Relaxed structures from a DFT study of gaseous Zn(OH)(hfac); name: (hexafluoroacetylacetonato)(hydroxo)zinc

They can include metastable forms and fragments. An ion may have rearranged or come apart. Learned potentials proposed many of the starting structures.

The neutral form of Zn(OH)(hfac) (5 C, 6 F, 2 H, 3 O and 1 Zn atoms, singlet), relaxed in ωB97X-D3(BJ):
17
pbc="F F F"
Zn -1.686 -0.155 1.656
O -2.975 -0.215 2.895
H -2.832 -0.866 3.589
F 2.768 -1.464 1.483
C 2.059 -1.717 0.373
F 2.848 -1.487 -0.687
F 1.725 -3.014 0.37
C 0.783 -0.843 0.361
O 0.01 -1.083 1.328
C 0.615 0.095 -0.664
C -0.513 0.924 -0.725
C -0.636 1.937 -1.889
F 0.444 1.934 -2.685
F -1.706 1.635 -2.638
F -0.792 3.174 -1.403
O -1.492 0.962 0.067
H 1.379 0.184 -1.431

The cation of Zn(OH)(hfac) (5 C, 6 F, 2 H, 3 O and 1 Zn atoms, charge +1, doublet), relaxed in ωB97X-D3(BJ):
17
pbc="F F F"
Zn -1.602 1.89 0.424
O -2.56 3.249 0.983
H -3.323 3.511 0.455
F -1.602 -1.094 -3.086
C -0.583 -1.405 -2.314
F 0.565 -1.309 -2.992
F -0.714 -2.649 -1.844
C -0.499 -0.443 -1.094
O -1.335 0.45 -0.979
C 0.592 -0.678 -0.151
C 0.784 0.152 1.041
C 1.98 -0.223 1.962
F 2.086 0.625 2.962
F 3.09 -0.212 1.218
F 1.769 -1.462 2.418
O 0.064 1.099 1.339
H 1.288 -1.502 -0.342

The anion of Zn(OH)(hfac) (5 C, 6 F, 2 H, 3 O and 1 Zn atoms, charge -1, doublet), relaxed in ωB97X-D3(BJ):
17
pbc="F F F"
Zn -1.669 -0.119 1.572
O -2.939 -0.282 2.894
H -2.685 -0.964 3.523
F 2.744 -1.558 1.525
C 2.004 -1.704 0.39
F 2.844 -1.446 -0.643
F 1.718 -3.034 0.32
C 0.766 -0.847 0.392
O -0.038 -1.119 1.409
C 0.572 0.106 -0.616
C -0.53 0.96 -0.735
C -0.608 1.936 -1.88
F 0.472 1.896 -2.702
F -1.694 1.726 -2.674
F -0.715 3.226 -1.459
O -1.589 1.032 0.06
H 1.348 0.19 -1.376
